Sn2As2Se5 (P-3m1)

The starting structure is a guess, made by putting other elements into a structure that a learned potential had relaxed, and scaling its cell.

HSE06+D3: hybrid DFT (VASP), gave the structure
r2SCAN+D3(BJ): meta-GGA DFT (VASP), relaxed for itself
MACE-MPA-0+D3(BJ): machine-learned potential, relaxed for itself

Computing times, on virtual CPUs of a shared Intel Xeon server
Method | k-points | One run
HSE06+D3 (VASP) | 4×4×1 | 6.8 min on 2 CPUs
r2SCAN+D3(BJ) (VASP) | 8×8×2 | 3.8 min on 1 CPU
r2SCAN+rVV10 (VASP) | 8×8×2 | 14 min on 1 CPU
mTASK (VASP) | 8×8×2 | 19 min on 1 CPU
HSE03 (VASP) | 4×4×1 | 4.3 min on 2 CPUs
MACE-MPA-0+D3(BJ) | n/a | under 1 s on 1 CPU
One run is the wall time to compute the 9-atom cell from scratch, at fixed geometry with those k-points, plus any analysis of its bands, orbitals and charges, which differs between methods. Semilocal runs correct the energies, forces and stresses of HSE06+D3 (VASP) for a coarse k-mesh, and a single run's time leaves them out.

HSE06+D3 (VASP): In tests on layered crystals, this functional mostly had a layer's own lattice within 1%, but put the layers 2 to 3% too far apart. The HSE06+D3 k-mesh is coarse, which can put its gap about 0.05 eV off.

The crystal is trigonal (P-3m1). Its primitive cell in POSCAR format:
Sn2As2Se5
1.0
3.4027 0 -1.9645
-3.4027 0 -1.9645
0 16.4175 0
As Se Sn
2 5 2
Direct
0 0 0.3297
0 0 0.6703
0 0 0
0.3333 0.6667 0.4103
0.6667 0.3333 0.5897
0.3333 0.6667 0.7745
0.6667 0.3333 0.2255
0.3333 0.6667 0.1144
0.6667 0.3333 0.8856

Sn has 6 Se at 2.91 to 2.95 Å; As has 6 Se at 2.63 to 2.84 Å.

At 0 K, rev-vdW-DF2 in the program VASP finds no imaginary vibration at the zone centre.

Property | Method and value
Band gap (eV) | HSE06+D3 gives 0.32, r2SCAN+D3(BJ) gives 0.25
Formation energy (eV/atom) | r2SCAN+D3(BJ) gives −0.217, MACE-MPA-0+D3(BJ) gives −0.297
Volume per atom (Å³) | HSE06+D3 gives 24.39, r2SCAN+D3(BJ) gives 24.45, MACE-MPA-0+D3(BJ) gives 24.04
Bulk modulus (GPa) | MACE-MPA-0+D3(BJ) gives 38
Shear modulus (GPa) | MACE-MPA-0+D3(BJ) gives 18
Highest TO phonon at Γ (cm⁻¹) | MACE-MPA-0+D3(BJ) gives 218

In HSE06+D3 the gap is indirect.